Relaxed structures: Pnnm Pd2B(010) on Pnma YF3(111)

4 cells of Pd2B(010) on 1 of YF3(111), with [10-2] along [10-1]; the film is strained by +3.3% and −2.4% in the plane and −0.2% along its normal. The learned potential PET-MAD placed the film on the substrate, for up to three pairs of terminations. DFT then relaxed up to 6 Å on each side of the interface, with the rest of the substrate held and the rest of the film rigid, and the same atoms of each slab alone.

The strained slab of Pnnm Pd2B(010) alone (20 B and 40 Pd atoms), relaxed in r2SCAN+rVV10:
60
Lattice="7.7075 0 0 2.4434 7.7188 0 0 0 25.6" pbc="T T F"
Pd 1.884 1.509 7.132
Pd 4.421 3.439 7.131
Pd 6.959 5.369 7.13
Pd 9.497 7.299 7.131
B 7.62 1.491 7.699
B 2.451 3.421 7.699
B 4.989 5.35 7.699
B 7.526 7.28 7.698
Pd 5.681 1.449 8.484
Pd 8.218 3.379 8.483
Pd 3.049 5.309 8.483
Pd 5.587 7.238 8.484
Pd 0.578 0.49 9.501
Pd 3.115 2.42 9.502
Pd 5.653 4.349 9.501
Pd 8.191 6.279 9.501
B 2.528 0.519 10.262
B 5.066 2.448 10.262
B 7.604 4.378 10.262
B 2.434 6.308 10.262
Pd 4.474 0.546 11.042
Pd 7.012 2.477 11.042
Pd 1.842 4.406 11.042
Pd 4.38 6.336 11.042
Pd 1.889 1.496 12.031
Pd 4.427 3.426 12.031
Pd 6.965 5.356 12.03
Pd 9.502 7.285 12.03
B 7.634 1.473 12.79
B 2.464 3.403 12.79
B 5.002 5.332 12.79
B 7.54 7.262 12.79
Pd 5.691 1.437 13.587
Pd 8.229 3.366 13.587
Pd 3.059 5.296 13.587
Pd 5.597 7.226 13.587
Pd 0.566 0.461 14.544
Pd 3.103 2.391 14.544
Pd 5.641 4.321 14.544
Pd 8.179 6.25 14.544
B 2.502 0.51 15.351
B 5.04 2.439 15.351
B 7.577 4.369 15.351
B 2.408 6.299 15.351
Pd 4.461 0.525 16.091
Pd 6.999 2.455 16.091
Pd 1.829 4.385 16.091
Pd 4.367 6.314 16.091
Pd 1.884 1.49 17.137
Pd 4.422 3.42 17.137
Pd 6.96 5.349 17.137
Pd 9.497 7.279 17.137
B 7.631 1.461 17.902
B 2.461 3.391 17.902
B 4.998 5.32 17.902
B 7.536 7.25 17.902
Pd 5.68 1.413 18.527
Pd 8.218 3.343 18.527
Pd 3.048 5.273 18.527
Pd 5.586 7.202 18.527
